Relaxed structures: CuBi3O6

One point defect at a time was put into CuBi3O6: Cu vacancy; Li interstitial. The perfect cell has 40 atoms. Its lattice was held, and the atoms relaxed.

A neutral Cu vacancy in CuBi3O6 (P2/m), 40-atom cell, relaxed in r2SCAN:
{"group": "C2/m", "cell": {"a": 13.515, "b": 11.122, "c": 9.267, "beta": 122.99}, "sites": [["Bi", "2c", 0, 0, 0.5], ["Bi", "2d", 0, 0.5, 0.5], ["Bi", "4i", 0.2421, 0.5, 0.9907], ["Bi", "8j", 0.0221, 0.2545, 0.8245], ["Bi", "8j", 0.2292, 0.248, 0.6982], ["Cu", "2a", 0, 0, 0], ["Cu", "4i", 0.2331, 0.5, 0.4876], ["O", "8j", 0.1067, 0.1412, 0.7314], ["O", "8j", 0.1073, 0.1167, 0.0411], ["O", "8j", 0.1149, 0.3814, 0.7372], ["O", "8j", 0.1246, 0.3894, 0.4603], ["O", "8j", 0.1494, 0.3554, 0.0511], ["O", "8j", 0.1598, 0.113, 0.482]]}

A neutral Cu vacancy in CuBi3O6 (P2/m), 40-atom cell, relaxed in PBEsol:
{"group": "C2/m", "cell": {"a": 13.45, "b": 11.096, "c": 9.161, "beta": 122.91}, "sites": [["Bi", "2c", 0, 0, 0.5], ["Bi", "2d", 0, 0.5, 0.5], ["Bi", "4i", 0.2444, 0.5, 0.9979], ["Bi", "8j", 0.0205, 0.2539, 0.8237], ["Bi", "8j", 0.2307, 0.2492, 0.6974], ["Cu", "2a", 0, 0, 0], ["Cu", "4i", 0.2359, 0.5, 0.4888], ["O", "8j", 0.1091, 0.1174, 0.0484], ["O", "8j", 0.111, 0.1375, 0.7384], ["O", "8j", 0.1143, 0.3795, 0.7351], ["O", "8j", 0.1261, 0.3891, 0.4556], ["O", "8j", 0.1458, 0.3571, 0.0538], ["O", "8j", 0.1552, 0.114, 0.4745]]}

A neutral Li interstitial in CuBi3O6 (P2/m), 40-atom cell, relaxed in r2SCAN:
41
Lattice="-1.4542 5.5285 6.6263 -1.4416 -5.5929 6.5747 6.511 -0.0232 6.5943" pbc="T T T"
O -0.128 -1.377 2.017
O -0.131 1.295 2.029
Cu 3.212 -0.044 3.331
O 2.57 1.263 4.496
Bi 0.421 -2.852 4.826
Bi 0.415 2.744 4.852
O 0.364 -1.578 6.649
O 4.397 -1.472 6.613
Bi 6.4 -0.055 6.576
O 4.394 1.357 6.626
Bi 2.522 -0.06 6.666
O 0.361 1.454 6.663
Bi 0.643 -2.962 8.404
Li -0.234 -0.071 8.385
Bi 0.637 2.822 8.43
O 2.271 -1.362 8.722
O 2.268 1.223 8.734
O 2.411 -4.322 8.762
O 2.401 4.183 8.801
O -1.528 -1.365 8.926
O -1.531 1.216 8.938
Cu 5.767 -0.07 9.754
Cu 1.791 -0.076 9.965
O 5.147 -1.358 10.925
O 5.144 1.205 10.936
O 1.119 4.166 11.111
O 1.211 -1.39 11.154
O 1.208 1.226 11.166
Bi 2.882 -2.944 11.354
Bi 2.875 2.782 11.38
Bi 4.902 -0.085 12.773
O 3.204 -1.626 13.154
O -0.804 -1.499 13.188
Bi 1.024 -0.092 13.19
O -0.808 1.311 13.201
O 3.201 1.447 13.169
Bi 3.241 -2.82 14.988
Bi 3.235 2.625 15.013
Cu 4.287 -0.104 16.639
O 3.677 -1.439 17.772
O 3.674 1.219 17.784

A neutral Li interstitial in CuBi3O6 (P2/m), 40-atom cell, relaxed in PBEsol:
41
Lattice="-1.4659 5.5161 6.5903 -1.4534 -5.5802 6.5389 6.4267 -0.023 6.5284" pbc="T T T"
O -0.095 -1.37 2.048
O -0.098 1.287 2.06
Cu 3.177 -0.043 3.288
O 2.505 1.262 4.433
Bi 0.397 -2.847 4.765
Bi 0.391 2.74 4.791
Bi 6.347 -0.055 6.515
O 0.372 -1.54 6.61
O 4.351 -1.484 6.558
Bi 2.451 -0.06 6.604
O 0.368 1.416 6.624
O 4.347 1.37 6.571
O 0.558 4.082 6.568
Bi 0.6 -2.949 8.359
Li -0.212 -0.071 8.356
Bi 0.593 2.809 8.386
O 2.39 -4.305 8.7
O 2.278 -1.367 8.68
O 2.275 1.229 8.692
O 2.381 4.166 8.739
O -1.51 -1.373 8.875
O -1.513 1.223 8.887
Cu 5.678 -0.07 9.693
Cu 1.755 -0.076 9.9
O 5.018 -1.364 10.834
O 5.015 1.211 10.846
O 1.042 4.155 11.012
O 1.114 -1.391 11.057
O 1.112 1.228 11.069
Bi 2.82 -2.934 11.261
Bi 2.814 2.772 11.288
Bi 4.801 -0.085 12.705
O 3.073 -1.588 13.071
Bi 0.987 -0.091 13.101
O -0.899 1.311 13.12
O 3.069 1.41 13.085
Bi 3.127 -2.83 14.9
Bi 3.121 2.635 14.925
Cu 4.185 -0.103 16.497
O 3.537 -1.437 17.604
O 3.534 1.218 17.616
